Relaxed structures from a DFT study of randomly placed Si vacancies in WSi2 (I4/mmm); 12.2 per 100 lattice sites, or 18% of the Si sites

They can include metastable forms, forms that only their symmetry keeps from distorting, and reference structures, such as a clean host or a free molecule. Many lattices were held, and may come from another functional. Learned potentials proposed many of the starting structures, and made any amorphous part.

A periodic cell (103 Si and 63 W atoms), relaxed in PBEsol with the lattice free:
166
Lattice="-10.9635 4.6594 3.9343 6.2786 9.2874 7.9508 1.5267 7.7817 -11.9432" pbc="T T T"
Si -0.037 9.33 -10.543
Si 1.6 10.828 -9.27
Si -1.612 10.896 -9.25
W -0.101 6.045 -7.968
W -3.064 9.309 -7.952
W -0.077 9.349 -7.979
W -6.342 12.45 -7.951
W 3.088 9.312 -7.921
W 3.046 12.493 -7.875
Si 1.499 7.713 -6.79
Si -1.584 7.72 -6.733
Si 1.469 10.85 -6.652
Si -4.666 10.853 -6.738
Si -7.931 10.87 -6.574
Si -7.822 14.045 -6.613
Si -3.116 6.128 -5.377
Si -0.023 6.171 -5.36
Si -6.32 9.272 -5.356
Si -0.071 9.305 -5.369
Si -3.127 12.39 -5.388
Si -0.116 12.4 -5.381
Si -3.136 9.298 -5.289
Si 3.077 9.292 -5.345
Si -6.331 12.447 -5.332
Si 3.087 12.409 -5.29
Si 6.206 15.532 -5.274
W -1.565 4.545 -4.089
W 4.64 10.844 -4.067
W -4.733 10.871 -4.056
W 1.485 10.853 -4.051
W 1.536 13.995 -4.086
W -4.729 7.685 -4.045
W -1.573 7.697 -4.039
W 1.5 7.717 -3.976
W -7.798 10.809 -3.976
W -1.591 10.868 -3.966
W -4.699 13.962 -4.018
W -1.595 14.046 -4.035
W 4.496 14.138 -3.999
W 1.589 17.151 -3.919
Si -6.299 15.549 -2.796
Si -0.092 6.068 -2.656
Si -3.11 6.173 -2.688
Si -9.415 9.256 -2.747
Si -6.226 9.275 -2.695
Si -0.077 9.277 -2.693
Si 3.087 9.373 -2.704
Si -6.289 12.4 -2.696
Si -3.153 12.408 -2.719
Si 0.019 12.494 -2.7
Si 0.063 15.532 -2.672
Si -3.184 15.58 -2.702
Si 6.124 15.511 -2.573
Si 4.645 11.076 -1.493
Si -4.588 7.846 -1.41
Si -1.652 7.785 -1.399
Si -7.883 10.821 -1.384
Si -4.593 10.775 -1.419
Si -1.616 10.814 -1.403
Si 1.516 10.927 -1.449
Si 4.8 13.655 -1.443
Si -4.742 13.996 -1.411
Si -1.555 17.09 -1.387
Si -4.686 4.665 -1.336
Si 1.505 4.681 -1.265
Si -7.844 7.665 -1.338
Si 1.509 7.732 -1.268
Si -1.564 14.015 -1.336
Si 1.707 17.015 -1.328
Si -4.805 17.14 -1.267
Si -1.525 20.155 -1.31
W 3.173 9.467 -0.176
W 0.058 12.465 -0.16
W -9.435 9.261 -0.066
W -0.006 9.312 -0.062
W -6.283 12.403 -0.065
W -3.158 12.448 -0.087
W -3.17 15.585 -0.115
W -3.174 18.673 -0.079
W -2.951 3.222 -0.033
W -0.496 5.784 -0.045
W -6.199 6.239 0.008
W -3.133 6.201 0.002
W 3.114 6.255 -0.018
W -6.281 9.304 -0.027
W 3.207 15.285 0.006
W 0.005 15.519 -0.048
W -0.002 18.563 -0.009
W 0.01 3.148 0.12
W -3.113 9.328 0.067
W 3.023 12.39 0.068
Si -4.695 14.075 1.218
Si -7.902 7.721 1.295
Si -4.695 7.773 1.331
Si -1.511 7.77 1.308
Si 1.54 10.727 1.343
Si -7.894 10.862 1.287
Si -4.697 10.908 1.281
Si -1.458 11.042 1.287
Si 4.747 13.732 1.348
Si 1.458 13.935 1.303
Si 1.621 17.022 1.28
Si -1.629 17.06 1.256
Si -7.641 4.551 1.373
Si -4.68 4.596 1.353
Si 0.021 6.164 2.52
Si -3.031 15.476 2.487
Si -9.441 6.22 2.592
Si -3.09 6.201 2.623
Si 3.073 6.282 2.646
Si -6.286 9.359 2.634
Si -3.104 9.393 2.625
Si 3.062 12.229 2.632
Si -6.314 12.419 2.564
Si -3.141 12.516 2.563
Si -0.016 15.443 2.576
Si -6.262 6.184 2.665
Si 0.009 9.369 2.681
Si 6.34 12.182 2.711
W -4.812 14.106 3.782
W -7.875 7.769 3.853
W -1.567 7.767 3.924
W -1.583 11.014 3.942
W -1.516 13.928 3.867
W -4.695 4.694 3.959
W -1.509 4.679 3.989
W -4.683 7.815 3.955
W 1.542 7.787 4.043
W 4.649 7.856 4.028
W 4.747 10.749 4.024
W 1.539 10.811 4.025
W -4.719 10.961 3.956
W 1.592 13.925 3.959
W -1.589 16.969 3.971
W -4.623 16.835 4.077
Si -3.135 6.2 5.272
Si -6.346 6.299 5.325
Si -0.017 6.287 5.309
Si 3.113 6.255 5.343
Si -6.415 9.302 5.312
Si 3.082 9.346 5.304
Si -3.08 9.406 5.26
Si 0.011 12.412 5.269
Si 3.198 12.383 5.281
Si -6.393 12.641 5.314
Si -3.036 15.221 5.349
Si -0.036 15.417 5.318
Si -3.225 12.668 5.354
Si -4.758 7.828 6.596
Si -1.51 7.862 6.584
Si 1.495 7.883 6.61
Si -1.546 10.94 6.594
Si 1.64 10.91 6.624
Si -4.752 11.013 6.575
Si 4.82 10.957 6.585
W 6.273 9.299 7.913
W -6.267 9.417 7.946
W -3.115 9.384 7.927
W 3.198 9.385 7.876
W 0.078 12.386 7.883
W -3.028 15.225 7.921
W -3.126 12.468 7.967
Si -4.713 10.908 9.278
Si 1.653 10.917 9.307
Si -1.467 10.954 9.326
Si -4.675 13.967 9.309

A periodic cell (103 Si and 63 W atoms), relaxed in PBEsol with the lattice free:
166
Lattice="-10.9174 4.616 4.0496 6.231 9.2431 8.0641 -1.5414 7.5966 -11.9801" pbc="T T T"
Si -3.185 8.984 -10.631
Si -1.468 7.579 -9.316
Si -7.9 10.628 -9.305
Si -4.681 10.589 -9.341
W -0.021 9.224 -8.024
W -3.124 9.124 -7.94
W -6.32 9.158 -7.921
W -0.011 12.194 -7.937
Si -1.476 4.608 -6.596
Si -4.76 10.727 -6.62
Si -1.588 10.705 -6.555
Si -7.857 10.77 -6.556
Si 1.566 13.746 -6.596
Si -10.824 13.77 -6.563
Si -1.493 7.756 -6.54
Si 1.451 10.647 -6.494
Si -7.327 13.977 -6.344
Si 0.099 6.146 -5.277
Si -3.113 6.158 -5.307
Si -3.121 9.23 -5.275
Si -6.247 9.28 -5.281
Si -0.007 12.328 -5.257
Si -3.252 12.441 -5.332
Si -9.127 12.567 -5.236
Si -9.342 9.262 -5.139
W -5.03 13.97 -4.234
W -1.571 14.083 -4.146
W -1.548 4.552 -3.963
W -7.767 7.638 -3.968
W 1.639 13.854 -4.026
W -4.648 16.525 -3.976
W 1.512 16.635 -3.983
W -4.674 7.701 -3.902
W -1.583 7.666 -3.928
W -4.721 10.842 -3.935
W -7.788 10.896 -3.921
W -1.629 10.932 -3.926
W 1.59 10.859 -3.886
W -10.809 10.812 -3.784
W -7.615 14.087 -3.834
W -7.697 16.685 -3.788
W -1.671 16.675 -3.748
Si 0.038 2.972 -2.658
Si -0.013 9.299 -2.71
Si -3.173 12.542 -2.668
Si -6.165 6.025 -2.62
Si -3.143 6.049 -2.627
Si -0.003 6.099 -2.624
Si -6.309 9.255 -2.629
Si -3.131 9.31 -2.639
Si -6.196 12.407 -2.556
Si -0.032 12.55 -2.567
Si 3.128 12.439 -2.529
Si -9.357 12.482 -2.501
Si -5.986 18.217 -2.513
Si 0.015 18.168 -2.471
Si -3.367 14.965 -2.388
Si 3.099 15.299 -2.439
Si -3.35 18.236 -2.398
Si 0.029 15.081 -2.329
Si -4.662 7.653 -1.366
Si 1.566 7.63 -1.313
Si -10.851 7.69 -1.296
Si -7.853 7.696 -1.319
Si -1.57 7.683 -1.336
Si -7.896 10.788 -1.333
Si -1.562 10.929 -1.327
Si 1.558 10.865 -1.272
Si -1.618 4.515 -1.234
Si -4.663 10.891 -1.24
Si -7.722 13.951 -1.155
Si -7.63 16.877 -1.179
Si -1.694 16.755 -1.12
W -6.275 6.143 -0.078
W -6.279 9.218 -0.113
W -3.176 2.901 -0.007
W -0.009 2.937 -0.022
W -9.309 6.055 0.002
W -3.18 6.111 -0.038
W 0.043 6.093 -0.031
W -0.023 9.237 -0.01
W 3.142 9.15 -0.035
W -3.115 9.259 -0.04
W -3.09 12.509 0.046
W -9.329 9.181 0.139
W -9.298 12.318 0.136
W -6.247 12.285 0.083
W 0.009 12.329 0.109
W 3.177 12.314 0.121
W -5.953 18.559 0.133
W -3.352 15.276 0.182
W 3.129 15.44 0.16
W 0.491 15.786 0.153
W -3.206 18.456 0.217
W -6.135 21.33 0.155
W -6.152 15.434 0.272
Si -4.703 4.523 1.219
Si -4.758 7.752 1.218
Si -1.596 7.589 1.263
Si 1.643 7.645 1.343
Si -1.605 10.789 1.331
Si -1.44 13.974 1.316
Si 1.565 4.433 1.361
Si -7.724 4.629 1.376
Si -7.735 10.688 1.391
Si 1.635 10.656 1.4
Si 1.596 13.827 1.403
Si -4.745 13.679 1.512
Si -7.768 13.854 1.476
Si -1.594 16.879 1.483
Si -4.653 16.957 1.587
Si -3.274 6.143 2.544
Si -0.101 3.113 2.634
Si -0.027 6.027 2.578
Si 0.02 9.171 2.64
Si -3.231 9.269 2.575
Si -9.302 6.081 2.689
Si -9.304 9.116 2.687
Si -3.19 12.135 2.727
Si -0.007 12.225 2.71
Si 0.068 15.444 2.747
Si -6.154 12.076 2.769
Si 3.136 12.177 2.775
Si -3.133 15.326 2.793
Si -6.227 15.382 2.81
Si -6.169 18.557 2.865
W -4.986 7.776 3.709
W -1.629 7.614 3.803
W -4.748 4.604 3.857
W 1.585 7.624 3.879
W -7.689 7.642 3.977
W -1.54 13.779 4.049
W 1.567 13.785 3.994
W -1.631 4.654 4.06
W -7.389 5.031 4.056
W -7.743 10.603 4.092
W -1.554 10.632 4.065
W 1.504 10.633 4.102
W 4.727 10.687 4.107
W -4.667 13.766 4.117
W -4.697 16.872 4.146
W -4.689 10.558 4.232
Si -3.317 6.262 5.211
Si 0.002 6.232 5.299
Si 3.104 9.081 5.323
Si -3.11 8.85 5.447
Si -3.114 12.179 5.41
Si 0.07 12.231 5.447
Si -3.102 15.365 5.431
Si -6.292 12.275 5.485
Si 3.057 12.258 5.453
Si -6.328 15.249 5.507
Si -0.046 8.791 5.571
Si -6.311 8.984 5.573
Si 4.775 7.648 6.644
Si -1.577 10.529 6.711
Si 4.666 10.62 6.719
Si -1.481 13.742 6.711
Si -7.74 10.636 6.782
Si -4.631 10.577 6.754
Si 1.476 10.609 6.77
Si -4.706 13.773 6.762
W -3.07 12.232 7.976
W -6.126 12.149 8.115
W -0.119 12.101 8.127
Si -4.559 13.707 9.464

A periodic cell (103 Si and 63 W atoms), relaxed in PBEsol with the lattice free:
166
Lattice="-4.7183 -4.6858 11.8778 -9.449 9.3599 -0.0098 -6.2161 -9.2683 -7.8446" pbc="T T T"
W -15.629 0.122 -7.749
Si -7.819 -7.667 -6.505
Si -10.957 -4.675 -6.531
Si -14.101 -1.449 -6.512
Si -9.39 -6.212 -5.221
Si -12.543 -3.05 -5.232
Si -9.402 -3.06 -5.241
Si -15.632 0.216 -5.187
Si -12.458 0.194 -5.183
W -7.809 -1.521 -3.952
W -7.844 -7.742 -3.867
W -4.657 -4.81 -3.933
W -10.978 -4.611 -3.9
W -7.866 -4.597 -3.882
W -10.993 -1.502 -3.93
W -14.096 -1.433 -3.884
W -13.969 1.799 -3.853
W -10.769 1.669 -3.815
Si -3.019 -3.104 -2.786
Si -9.096 3.488 -2.759
Si -6.291 -6.178 -2.607
Si -15.688 -3.067 -2.586
Si -12.54 -3.058 -2.575
Si -6.243 -3.062 -2.61
Si -9.404 -3.003 -2.601
Si -15.667 0.134 -2.581
Si -6.314 0.067 -2.615
Si -12.429 0.196 -2.557
Si -9.442 -9.23 -2.539
Si -12.433 -6.296 -2.528
Si -9.532 -6.281 -2.522
Si -1.436 -1.484 -1.37
Si -7.918 -1.371 -1.355
Si -11.007 4.524 -1.398
Si -14.135 -4.687 -1.279
Si -7.805 -4.589 -1.304
Si -4.682 -4.621 -1.309
Si -17.279 -1.516 -1.276
Si -14.114 -1.481 -1.279
Si -4.605 -1.549 -1.33
Si -10.944 -1.386 -1.319
Si -14.064 1.656 -1.265
Si -7.875 -7.722 -1.236
Si -10.964 -4.622 -1.244
Si -4.768 1.531 -1.191
W -3.041 -3.118 -0.09
W -9.436 2.916 -0.108
W -9.347 -6.087 0.033
W -6.274 -6.135 0.047
W -15.701 -3.108 0.036
W -12.539 -3.056 0.041
W -9.366 -3.002 -0.046
W -6.293 -2.94 -0.044
W -6.261 -0.165 0.037
W -3.074 -0.016 -0.036
W -15.7 0.078 0.042
W -9.39 0.202 -0.002
W -6.317 3.104 0.004
W -9.471 6.23 -0.022
W -9.345 -9.335 0.096
W -12.574 -6.145 0.088
W -12.578 0.039 0.079
W -12.613 3.193 0.109
W -6.343 6.218 0.066
Si -7.924 4.602 1.194
Si -10.894 -7.662 1.31
Si -17.343 -4.724 1.335
Si -1.577 -1.559 1.322
Si -10.892 -1.504 1.331
Si -7.713 1.464 1.31
Si -11.029 1.58 1.311
Si -10.967 4.668 1.292
Si -10.933 -10.892 1.398
Si -14.097 -7.719 1.423
Si -7.899 -7.651 1.437
Si -14.124 -4.656 1.383
Si -10.867 -4.61 1.445
Si -7.845 -4.465 1.429
Si -4.759 -4.503 1.364
Si -17.278 -1.521 1.358
Si -14.126 -1.519 1.358
Si -14.172 1.655 1.375
Si -3.187 -3.068 2.624
Si -6.322 -0.203 2.588
Si -9.31 -0.089 2.621
Si -12.582 0.033 2.639
Si -3.213 -0.026 2.562
Si -9.406 3.074 2.59
Si -6.3 3.05 2.608
Si -9.435 6.231 2.624
Si -12.508 -9.285 2.708
Si -9.386 -9.223 2.7
Si -15.763 -6.241 2.687
Si -12.468 -6.172 2.704
Si -6.37 -6.096 2.698
Si -18.835 -3.126 2.653
Si -15.692 -3.083 2.691
Si -12.463 -3.042 2.701
Si -15.686 0.083 2.672
Si -12.555 3.155 2.677
W -10.99 1.524 3.837
W -17.245 -1.477 3.912
W -14.11 -1.461 3.945
W -7.856 1.5 3.923
W -4.77 1.475 3.884
W -7.888 4.63 3.944
W -10.992 4.689 3.89
W -10.914 -10.858 3.962
W -14.081 -10.818 4.017
W -10.957 -7.758 4.025
W -7.738 -7.796 4.043
W -14.093 -7.737 4.034
W -4.679 -4.725 3.96
W -17.263 -4.589 4.036
W -14.13 -4.604 4.016
W -7.785 -4.48 4.021
W -7.808 -1.736 4.011
W -4.741 -1.583 4.038
W -1.586 -1.555 3.964
W -10.956 -1.406 4.011
W -14.128 1.643 3.953
W -10.99 -4.608 4.057
Si -15.695 -6.158 5.336
Si -12.52 -6.174 5.334
Si -9.321 -6.215 5.254
Si -3.151 -3.218 5.304
Si -9.476 -3.035 5.32
Si -6.303 0.024 5.31
Si -9.521 2.996 5.252
Si -12.445 -9.355 5.384
Si -9.351 -9.345 5.397
Si -6.216 -6.243 5.445
Si -6.162 -3.189 5.365
Si -12.603 -2.979 5.361
Si -18.757 -2.911 5.413
Si -12.562 0.158 5.39
Si -15.642 -2.786 5.52
Si -15.659 0.032 5.501
Si -11.119 4.532 6.545
Si -7.848 -4.67 6.626
Si -10.969 -4.637 6.617
Si -4.725 -1.56 6.615
Si -11.016 -1.477 6.63
Si -7.958 -1.466 6.567
Si -7.883 1.472 6.592
Si -10.902 -7.803 6.654
Si -14.109 -4.617 6.684
W -12.1 0.509 7.842
W -12.563 -3.058 7.91
W -6.333 -3.086 7.933
W -16.29 -0.634 7.922
W -12.738 3.042 7.884
W -9.512 3 7.904
W -12.621 6.181 7.892
W -9.401 -6.2 7.952
W -5.861 -5.724 7.99
W -9.442 -3.061 7.959
W -9.506 0.027 8.035
W -6.312 -0.037 7.958
Si -14.25 1.379 9.04
Si -7.85 -4.644 9.262
Si -11.161 -1.519 9.336
Si -7.901 -1.543 9.287
Si -12.658 3.01 10.449
Si -6.283 -3.154 10.552
Si -9.537 0.024 10.558
